Relaxed crystal structures

In2AlAsSe3 (P1), relaxed in r2SCAN+rVV10:
{"group": "P1", "cell": {"a": 5.699, "b": 5.677, "c": 7.046, "alpha": 65.83, "beta": 66.79, "gamma": 89.89}, "sites": [["Al", "1a", 0, 0, 0], ["In", "1a", 0.4706, 0.4715, 0.0085], ["In", "1a", 0.7684, 0.2336, 0.4799], ["As", "1a", 0.1352, 0.0382, 0.2742], ["Se", "1a", 0.6158, 0.651, 0.2474], ["Se", "1a", 0.336, 0.8718, 0.7367], ["Se", "1a", 0.9049, 0.3829, 0.7388]]}
